Relaxed surfaces of CaNi4P3 (Pnma)

Miller indices refer to the conventional cell with roughly a = 11.0 Å, b = 3.6 Å, c = 10.7 Å. A slab's termination, or an adsorbate's site, needn't be the most stable one. Unless it was free, the lattice is the bulk crystal's, which may come from another functional.

A (100) slab (4 Ca, 16 Ni and 12 P atoms), relaxed in r2SCAN:
32
Lattice="3.6092 0 0 0 10.9598 0 0 0 26.1512" pbc="T T F"
Ni 0.902 3.542 8.24
Ni 0.902 5.908 8.272
P 0.902 1.431 8.64
P 2.707 4.725 8.558
P 0.902 7.967 8.851
Ca 2.707 10.161 9.272
Ni 2.707 2.481 9.46
Ni 2.707 6.895 9.573
Ni 0.902 1.281 10.826
Ni 0.902 8.012 11.068
Ca 0.902 4.702 11.163
P 2.707 2.43 11.676
P 0.902 10.1 11.671
P 2.707 6.923 11.833
Ni 2.707 0.305 12.274
Ni 2.707 8.789 12.974
Ni 0.902 2.171 13.177
Ni 0.902 10.655 13.877
P 0.902 4.037 14.319
P 2.707 0.86 14.48
P 0.902 8.53 14.475
Ca 2.707 6.258 14.989
Ni 2.707 2.948 15.083
Ni 2.707 9.679 15.325
Ni 0.902 4.065 16.578
Ni 0.902 8.479 16.692
Ca 0.902 0.799 16.879
P 2.707 2.993 17.3
P 2.707 9.529 17.511
P 0.902 6.235 17.594
Ni 2.707 5.052 17.879
Ni 2.707 7.418 17.911
